Relaxed point defects in Li3PaS4 (P2/c)

Each is one defect in a periodic cell, named by the atoms that it adds and removes. Nearby atoms may have rearranged, and its site needn't be the most stable one. Unless it was free, the lattice is the bulk crystal's, which may come from another functional.

Cl in place of one S atom (ClLi18Pa6S23, charge +1), relaxed in r2SCAN:
48
Lattice="-6.4967 7.6234 -0.0119 2.2986 7.6234 -6.2664 -4.1981 -7.6234 -6.2784" pbc="T T T"
Pa -5.723 2.701 -10.996
Li -2.592 0.712 -10.913
Li -5.651 6.58 -10.912
S -4.627 0.953 -9.468
S -4.644 8.582 -9.49
S -7.85 2.943 -9.412
S -1.33 2.951 -9.434
S -4.722 4.662 -9.406
S -7.933 6.676 -9.389
Li -3.686 -4.803 -7.956
Li -6.701 0.852 -7.992
Pa -6.871 4.931 -7.859
Li -3.631 -0.741 -7.844
Li -3.613 2.723 -7.835
Pa -0.393 4.951 -7.828
Li -3.616 6.86 -7.822
Li -6.89 8.506 -7.83
Li -3.602 10.364 -7.812
S -5.87 -4.66 -6.277
S -2.513 -3.007 -6.267
S -5.807 -0.932 -6.331
Cl -9.163 0.929 -6.258
S -5.902 2.939 -6.27
S -2.528 4.671 -6.282
S -5.79 6.663 -6.336
S 0.737 6.682 -6.339
S -5.89 10.599 -6.284
S -2.51 12.31 -6.27
S -2.61 0.951 -6.227
S -2.614 8.586 -6.228
Li -4.779 -2.718 -4.715
Li -1.527 -0.85 -4.704
Li -4.752 0.754 -4.723
Pa -1.529 2.699 -4.705
Pa -7.968 2.759 -4.664
Li -4.729 4.92 -4.723
Li -1.538 6.744 -4.711
Li -4.775 8.388 -4.719
Li -4.785 12.517 -4.717
S -0.428 0.968 -3.184
S -3.766 -0.946 -3.09
S -3.669 2.971 -3.147
S -7.014 4.69 -3.135
S -0.533 4.686 -3.14
S -3.765 6.693 -3.08
Li -5.996 6.724 -1.736
Li -2.672 0.902 -1.577
Pa -2.674 4.935 -1.577

Cl in place of one S atom (ClLi18Pa6S23, atomic moments summing to 0.9 μB), loosely relaxed in r2SCAN:
48
Lattice="-6.4967 7.6234 -0.0119 2.2986 7.6234 -6.2664 -4.1981 -7.6234 -6.2784" pbc="T T T"
Pa -5.72 2.707 -10.983
Li -2.579 0.709 -10.909
Li -5.643 6.599 -10.893
S -4.633 0.943 -9.465
S -4.634 8.556 -9.453
S -7.857 2.934 -9.424
S -1.405 2.932 -9.416
S -4.726 4.666 -9.411
S -7.935 6.662 -9.387
Li -3.681 -4.789 -7.951
Li -6.698 0.868 -7.98
Pa -0.378 4.923 -7.865
Li -3.617 -0.753 -7.84
Li -3.595 2.741 -7.843
Pa -6.873 4.91 -7.841
Li -3.606 6.857 -7.83
Li -6.882 8.507 -7.845
Li -3.612 10.362 -7.825
S -5.878 -4.658 -6.284
S -2.536 -2.968 -6.295
S -5.812 -0.929 -6.334
Cl -9.178 0.921 -6.261
S -5.882 2.943 -6.289
S -2.533 4.674 -6.274
S -5.787 6.666 -6.329
S 0.734 6.68 -6.337
S -5.874 10.571 -6.269
S -2.505 12.312 -6.265
S -2.614 0.951 -6.229
S -2.608 8.587 -6.225
Li -4.765 -2.725 -4.707
Li -1.529 -0.857 -4.699
Li -4.773 0.763 -4.712
Pa -1.528 2.714 -4.724
Li -4.755 4.907 -4.717
Li -1.521 6.733 -4.735
Li -4.78 8.396 -4.724
Li -4.786 12.522 -4.733
Pa -7.986 2.769 -4.622
S -0.43 0.981 -3.184
S -3.764 -0.938 -3.112
S -3.662 2.968 -3.144
S -6.959 4.731 -3.119
S -0.532 4.692 -3.138
S -3.755 6.708 -3.084
Li -6.019 6.711 -1.742
Li -2.669 0.873 -1.581
Pa -2.678 4.938 -1.585

Cl in place of one S atom (ClLi18Pa6S23, charge -1), loosely relaxed in r2SCAN:
48
Lattice="-6.4967 7.6234 -0.0119 2.2986 7.6234 -6.2664 -4.1981 -7.6234 -6.2784" pbc="T T T"
Li -2.491 0.679 -11.009
Pa -5.7 2.713 -10.974
Li -5.73 6.768 -10.983
S -4.609 0.948 -9.457
S -7.87 2.944 -9.424
Cl -1.479 2.882 -9.418
S -4.688 4.673 -9.384
S -7.934 6.695 -9.356
S -4.639 8.571 -9.427
Li -6.871 0.878 -7.865
Li -3.604 -4.873 -7.832
Li -3.611 -0.775 -7.848
Pa -6.861 4.911 -7.847
Pa -0.303 4.942 -7.837
Li -3.593 6.824 -7.828
Li -3.579 10.373 -7.845
Li -3.756 2.703 -7.724
Li -6.797 8.395 -7.736
S -5.831 -4.643 -6.256
S -2.517 -2.942 -6.257
S -5.784 -0.912 -6.339
S -5.833 2.932 -6.263
S -2.486 4.658 -6.307
S -5.745 6.648 -6.305
S 0.74 6.687 -6.306
S -5.846 10.549 -6.311
S -2.506 12.308 -6.279
S -2.583 0.94 -6.236
S -9.106 0.974 -6.209
S -2.572 8.575 -6.235
Li -4.873 -2.629 -4.785
Li -1.492 -0.881 -4.701
Li -4.743 0.787 -4.705
Pa -7.965 2.726 -4.706
Pa -1.499 2.709 -4.717
Li -4.758 4.878 -4.682
Li -1.524 6.748 -4.688
Li -4.744 8.402 -4.711
Li -4.745 12.493 -4.69
S -0.421 0.949 -3.182
S -3.747 -0.982 -3.122
S -3.652 2.931 -3.148
S -6.955 4.694 -3.13
S -0.492 4.679 -3.13
S -3.734 6.69 -3.104
Li -2.658 0.906 -1.586
Pa -2.655 4.93 -1.582
Li -5.887 6.856 -1.592

Cl in place of one S atom (ClLi18Pa6S23, charge +1), loosely relaxed in HSE06:
48
Lattice="-6.4967 7.6234 -0.0119 2.2986 7.6234 -6.2664 -4.1981 -7.6234 -6.2784" pbc="T T T"
Pa -5.722 2.705 -10.994
Li -2.597 0.691 -10.911
Li -5.648 6.577 -10.911
S -4.626 0.963 -9.478
S -4.648 8.595 -9.511
S -7.836 2.951 -9.416
S -1.315 2.96 -9.433
S -4.732 4.653 -9.401
S -7.938 6.662 -9.375
Li -3.692 -4.793 -7.964
Li -6.696 0.84 -7.999
Pa -6.87 4.926 -7.862
Li -3.63 -0.726 -7.843
Li -3.61 2.726 -7.834
Pa -0.398 4.945 -7.823
Li -3.619 6.878 -7.823
Li -6.891 8.496 -7.83
Li -3.603 10.367 -7.812
S 0.738 6.67 -6.353
S -5.887 -4.652 -6.276
S -2.501 -3.016 -6.271
S -5.804 -0.943 -6.342
S -5.91 2.943 -6.27
S -2.519 4.665 -6.285
S -5.789 6.648 -6.347
S -5.907 10.606 -6.28
S -2.5 12.299 -6.272
Cl -9.163 0.95 -6.23
S -2.611 0.965 -6.214
S -2.616 8.598 -6.216
Li -4.779 -2.725 -4.717
Li -1.529 -0.841 -4.707
Li -4.751 0.739 -4.723
Pa -1.531 2.703 -4.702
Pa -7.957 2.779 -4.654
Li -4.726 4.913 -4.725
Li -1.541 6.753 -4.712
Li -4.774 8.373 -4.72
Li -4.784 12.511 -4.721
S -0.428 0.976 -3.198
S -3.768 -0.96 -3.076
S -3.654 2.978 -3.149
S -7.018 4.695 -3.125
S -0.549 4.681 -3.143
S -3.767 6.68 -3.071
Li -5.994 6.74 -1.738
Li -2.672 0.892 -1.578
Pa -2.676 4.934 -1.578

Cl in place of one S atom (ClLi18Pa6S23, atomic moments summing to 1 μB), relaxed in HSE06:
48
Lattice="-6.4967 7.6234 -0.0119 2.2986 7.6234 -6.2664 -4.1981 -7.6234 -6.2784" pbc="T T T"
Pa -5.718 2.709 -10.994
Li -2.573 0.682 -10.904
Li -5.613 6.611 -10.856
S -4.624 0.958 -9.488
S -7.841 2.942 -9.432
S -1.391 2.978 -9.381
S -4.738 4.655 -9.416
S -7.927 6.655 -9.385
S -4.613 8.53 -9.448
Li -3.674 -4.769 -7.956
Li -6.665 0.869 -7.985
Li -6.829 8.502 -7.881
Li -3.579 -0.773 -7.815
Li -3.607 2.756 -7.836
Pa -6.873 4.912 -7.844
Pa -0.395 4.926 -7.843
Li -3.626 6.906 -7.846
Li -3.635 10.331 -7.848
S -5.888 -4.646 -6.285
S -2.539 -2.937 -6.344
S -5.81 -0.936 -6.345
Cl -9.227 0.918 -6.272
S -5.858 2.956 -6.33
S -2.51 4.679 -6.262
S -5.79 6.653 -6.337
S 0.711 6.668 -6.339
S -5.896 10.6 -6.263
S -2.499 12.3 -6.271
S -2.614 0.971 -6.208
S -2.609 8.595 -6.209
Li -4.737 -2.733 -4.717
Li -1.532 -0.867 -4.715
Li -4.8 0.753 -4.693
Pa -1.535 2.707 -4.711
Pa -7.979 2.751 -4.666
Li -4.763 4.898 -4.735
Li -1.53 6.746 -4.728
Li -4.779 8.374 -4.723
Li -4.775 12.516 -4.728
S -0.433 0.989 -3.194
S -3.755 -0.948 -3.085
S -3.658 2.982 -3.145
S -7.006 4.732 -3.09
S -0.558 4.686 -3.141
S -3.761 6.69 -3.07
Li -6.025 6.73 -1.74
Li -2.672 0.874 -1.579
Pa -2.684 4.943 -1.574
